Relaxed surfaces of LaTe2Ca (P4/mmm)

Miller indices refer to the conventional cell with roughly a = 4.5 Å, c = 6.4 Å. A slab's termination, or an adsorbate's site, needn't be the most stable one. Unless it was free, the lattice is the bulk crystal's, which may come from another functional.

A (001) slab (2 Ca, 2 La and 4 Te atoms), relaxed in r2SCAN+rVV10 with the first 4 atoms held:
8
Lattice="4.5281 0 0 0 4.5281 0 0 0 25.2783" pbc="T T F"
La 0 0 11.033
Te 2.264 2.264 11.033
Te 0 0 14.246
Ca 2.264 2.264 14.246
Te 0 0 7.718
Ca 2.264 2.264 7.946
La 0 0 17.32
Te 2.264 2.264 17.58

A (110) slab (5 Ca, 5 La and 10 Te atoms), relaxed in r2SCAN+rVV10:
20
Lattice="6.4038 0 0 0 6.4256 0 0 0 28.4475" pbc="T T F"
Te 3.202 0 7.606
Te 0 3.213 7.772
La 0 0 7.98
Ca 3.202 3.213 7.988
La 3.202 0 10.937
Ca 0 3.213 10.998
Te 0 0 11.058
Te 3.202 3.213 11.064
La 0 0 14.224
Te 3.202 0 14.224
Te 0 3.213 14.224
Ca 3.202 3.213 14.224
Te 0 0 17.389
Ca 0 3.213 17.45
Te 3.202 3.213 17.383
La 3.202 0 17.51
La 0 0 20.468
Ca 3.202 3.213 20.46
Te 0 3.213 20.676
Te 3.202 0 20.842

A (113) slab (7 Ca, 7 La and 14 Te atoms), relaxed in r2SCAN+rVV10 with the first 12 atoms held:
28
Lattice="6.4038 0 0 3.2019 11.5567 0 0 0 28.992" pbc="T T F"
La 3.202 0.911 12.271
Te 6.404 0.911 12.271
Ca 3.202 5.359 13.161
Te 6.404 5.359 13.161
La 3.202 9.807 14.051
Te 6.404 9.807 14.051
Te 3.202 2.698 14.941
Ca 6.404 2.698 14.941
Te 3.202 7.145 15.831
La 6.404 7.145 15.831
Ca 3.202 0.036 16.721
Te 6.404 0.036 16.721
Te 6.404 1.67 7.82
Ca 3.202 1.625 8.191
Te 6.404 10.495 9.566
Ca 3.202 10.701 9.732
Te 3.202 3.705 10.415
La 6.404 3.411 10.527
Te 3.202 7.974 11.323
Ca 6.404 8.092 11.528
La 3.202 4.393 17.499
Te 6.404 4.486 17.681
Ca 3.202 9.098 18.439
Te 6.404 8.893 18.495
La 6.404 1.706 19.309
Te 3.202 1.934 19.466
La 6.404 10.794 20.876
Te 3.202 10.607 21.25

A (112) slab (7 Ca, 7 La and 14 Te atoms), relaxed in r2SCAN+rVV10 with the first 16 atoms held:
28
Lattice="6.4038 0 0 0 9.0717 0 0 0 31.5154" pbc="T T F"
La 0 0.031 12.356
Te 3.202 0.031 12.356
Ca 0 4.567 12.356
Te 3.202 4.567 12.356
Te 0 2.306 14.624
Ca 3.202 2.306 14.624
Te 0 6.842 14.624
La 3.202 6.842 14.624
Ca 0 0.046 16.892
Te 3.202 0.046 16.892
La 0 4.582 16.892
Te 3.202 4.582 16.892
Te 0 2.322 19.16
La 3.202 2.322 19.16
Te 0 6.858 19.16
Ca 3.202 6.858 19.16
Te 3.202 9.027 7.808
Ca 0 9.05 8.185
Te 0 2.414 10.003
Te 0 6.708 10.07
La 3.202 2.159 10.157
Ca 3.202 6.952 10.172
Ca 0 4.731 21.337
Te 3.202 4.555 21.431
La 0 8.996 21.395
Te 3.202 0.135 21.465
La 3.202 6.875 23.403
Te 0 6.767 23.793

A (210) slab (14 Ca, 14 La and 28 Te atoms), relaxed in r2SCAN+rVV10:
56
Lattice="6.4256 0 0 0 20.2505 0 0 0 29.8153" pbc="T T F"
Te 0 19.359 7.659
Ca 3.213 19.532 8.063
Te 3.213 2.191 8.842
Te 3.213 12.183 8.77
La 0 2.03 9.026
La 0 12.286 9.038
Te 0 15.281 9.649
Te 0 5.149 9.684
Ca 3.213 15.059 10.008
Ca 3.213 5.068 10.077
Te 3.213 8.09 10.846
Te 3.213 18.195 10.818
La 0 18.271 10.779
La 0 8.01 11.036
Ca 3.213 11.124 11.803
Te 0 1.001 11.917
Ca 3.213 1.033 11.868
Te 0 11.089 11.875
La 0 14.165 12.768
La 0 4.046 12.858
Te 3.213 14.154 12.929
Te 3.213 4.033 12.971
Ca 3.213 7.109 13.883
Te 0 17.205 13.852
Ca 3.213 17.218 13.855
Te 0 7.056 13.98
La 0 0 14.908
Te 3.213 0 14.908
La 0 10.125 14.908
Te 3.213 10.125 14.908
Te 0 13.195 15.836
Ca 3.213 13.141 15.932
Te 0 3.045 15.963
Ca 3.213 3.032 15.96
Te 3.213 16.218 16.844
Te 3.213 6.096 16.886
La 0 6.085 17.048
La 0 16.205 16.957
Te 0 9.162 17.94
Te 0 19.25 17.899
Ca 3.213 19.217 17.948
Ca 3.213 9.126 18.012
La 0 12.241 18.779
La 0 1.979 19.036
Te 3.213 2.056 18.998
Te 3.213 12.16 18.97
Ca 3.213 15.182 19.738
Ca 3.213 5.192 19.807
Te 0 15.101 20.131
Te 0 4.97 20.167
La 0 7.964 20.777
La 0 18.221 20.79
Te 3.213 8.067 21.046
Te 3.213 18.059 20.973
Ca 3.213 0.719 21.753
Te 0 0.892 22.156

A (100) slab (6 Ca, 6 La and 12 Te atoms), relaxed in r2SCAN+rVV10:
24
Lattice="6.4256 0 0 0 9.0563 0 0 0 29.2244" pbc="T T F"
Te 0 2.264 7.701
Ca 3.213 2.264 8.169
La 0 0.136 10.15
La 0 4.392 10.15
Te 3.213 4.589 10.09
Te 3.213 8.996 10.09
Ca 3.213 2.264 12.334
Te 0 6.792 12.297
Te 0 2.264 12.397
Ca 3.213 6.792 12.353
La 0 0 14.612
Te 3.213 0 14.612
La 0 4.528 14.612
Te 3.213 4.528 14.612
Te 0 6.792 16.828
Te 0 2.264 16.928
Ca 3.213 2.264 16.872
Ca 3.213 6.792 16.89
Te 3.213 0.061 19.134
Te 3.213 4.468 19.134
La 0 4.664 19.075
La 0 8.92 19.075
Ca 3.213 6.792 21.055
Te 0 6.792 21.523
